Relaxed crystal structures

VW (Cmmm), relaxed in r2SCAN:
{"group": "Cmmm", "cell": {"a": 3.083, "b": 4.439, "c": 4.265}, "sites": [["V", "2a", 0, 0, 0], ["W", "2c", 0.5, 0, 0.5]]}

V3W (Cmmm), relaxed in r2SCAN:
{"group": "Cmmm", "cell": {"a": 3.056, "b": 4.372, "c": 8.355}, "sites": [["W", "2a", 0, 0, 0], ["V", "4l", 0.5, 0, 0.2606], ["V", "2d", 0, 0, 0.5]]}

HfW (Cmmm), relaxed in r2SCAN:
{"group": "Cmmm", "cell": {"a": 3.323, "b": 4.714, "c": 4.64}, "sites": [["Hf", "2a", 0, 0, 0], ["W", "2c", 0.5, 0, 0.5]]}
